Relaxed surfaces of HfV2O7 (Pa-3)

Miller indices refer to the conventional cell with roughly a = 8.8 Å. A slab's termination, or an adsorbate's site, needn't be the most stable one. Unless it was free, the lattice is the bulk crystal's, which may come from another functional.

A (100) slab (4 Hf, 28 O and 8 V atoms), relaxed in r2SCAN with the first 26 atoms held:
40
Lattice="8.8741 0 0 0 8.8741 0 0 0 24.6919" pbc="T T F"
O 3.661 0.572 6.355
O 0.776 5.009 6.355
V 3.412 1.043 7.837
V 1.025 5.48 7.837
O 3.959 2.692 8.002
O 0.478 7.129 8.002
O 1.711 0.861 8.224
O 2.726 5.298 8.224
O 0.012 4.427 8.939
O 4.425 8.864 8.939
Hf 4.327 4.386 8.984
Hf 0.11 8.823 8.984
O 6.247 3.619 9.44
O 7.064 8.056 9.44
O 8.311 1.81 9.696
O 5 6.247 9.696
V 7.857 3.42 9.895
V 5.454 7.857 9.895
O 3.619 3.874 10.687
O 0.818 8.311 10.687
O 8.056 3.874 11.505
O 5.255 8.311 11.505
V 3.42 3.42 12.297
V 1.017 7.857 12.297
O 3.874 1.81 12.496
O 0.563 6.247 12.496
O 1.856 3.735 12.875
O 2.581 8.172 12.875
O 4.527 4.391 13.197
Hf 8.767 4.381 13.217
Hf 4.544 8.818 13.217
O 8.785 8.828 13.197
O 6.12 0.865 14.012
O 7.191 5.302 14.012
O 8.394 2.664 14.155
O 4.917 7.101 14.155
V 7.834 1.023 14.34
V 5.477 5.46 14.34
O 8.131 0.547 15.811
O 5.18 4.984 15.811

A (100) slab with H2O added as an adsorbate (2 H, 4 Hf, 29 O and 8 V atoms), relaxed in r2SCAN with the first 26 atoms held:
43
Lattice="8.8741 0 0 0 8.8741 0 0 0 24.6919" pbc="T T F"
O 3.661 0.572 6.355
O 0.776 5.009 6.355
V 3.412 1.043 7.837
V 1.025 5.48 7.837
O 3.959 2.692 8.002
O 0.478 7.129 8.002
O 1.711 0.861 8.224
O 2.726 5.298 8.224
O 0.012 4.427 8.939
O 4.425 8.864 8.939
Hf 4.327 4.386 8.984
Hf 0.11 8.823 8.984
O 6.247 3.619 9.44
O 7.064 8.056 9.44
O 8.311 1.81 9.696
O 5 6.247 9.696
V 7.857 3.42 9.895
V 5.454 7.857 9.895
O 3.619 3.874 10.687
O 0.818 8.311 10.687
O 8.056 3.874 11.505
O 5.255 8.311 11.505
V 3.42 3.42 12.297
V 1.017 7.857 12.297
O 3.874 1.81 12.496
O 0.563 6.247 12.496
O 2.587 8.134 12.849
O 1.865 3.742 12.907
O 4.554 4.37 13.19
Hf 8.78 4.385 13.205
O 8.814 8.846 13.223
Hf 4.539 8.826 13.281
O 6.157 0.859 14.049
O 7.218 5.269 14.059
O 4.97 7.062 14.124
O 8.429 2.662 14.167
V 5.495 5.427 14.339
V 7.868 1.028 14.358
O 3.501 0.649 15.196
H 2.548 0.678 15.34
O 8.214 0.561 15.832
H 3.919 1.281 15.79
O 5.151 4.955 15.81

A (100) slab with NH3 added as an adsorbate (3 H, 4 Hf, 1 N, 28 O and 8 V atoms), relaxed in r2SCAN with the first 26 atoms held:
44
Lattice="8.8741 0 0 0 8.8741 0 0 0 24.6919" pbc="T T F"
O 3.661 0.572 6.355
O 0.776 5.009 6.355
V 3.412 1.043 7.837
V 1.025 5.48 7.837
O 3.959 2.692 8.002
O 0.478 7.129 8.002
O 1.711 0.861 8.224
O 2.726 5.298 8.224
O 0.012 4.427 8.939
O 4.425 8.864 8.939
Hf 4.327 4.386 8.984
Hf 0.11 8.823 8.984
O 6.247 3.619 9.44
O 7.064 8.056 9.44
O 8.311 1.81 9.696
O 5 6.247 9.696
V 7.857 3.42 9.895
V 5.454 7.857 9.895
O 3.619 3.874 10.687
O 0.818 8.311 10.687
O 8.056 3.874 11.505
O 5.255 8.311 11.505
V 3.42 3.42 12.297
V 1.017 7.857 12.297
O 3.874 1.81 12.496
O 0.563 6.247 12.496
O 2.6 8.107 12.808
O 1.863 3.735 12.903
O 4.54 4.382 13.2
Hf 8.775 4.392 13.203
Hf 4.54 8.834 13.289
O 8.854 8.864 13.251
O 6.183 0.86 14.01
O 7.201 5.285 14.041
O 8.436 2.682 14.189
O 4.946 7.079 14.179
V 5.485 5.438 14.347
V 7.879 1.042 14.365
H 2.449 0.858 15.125
N 3.444 0.693 15.252
H 3.851 1.557 15.602
O 8.183 0.57 15.847
O 5.163 4.942 15.816
H 3.535 0.004 15.994
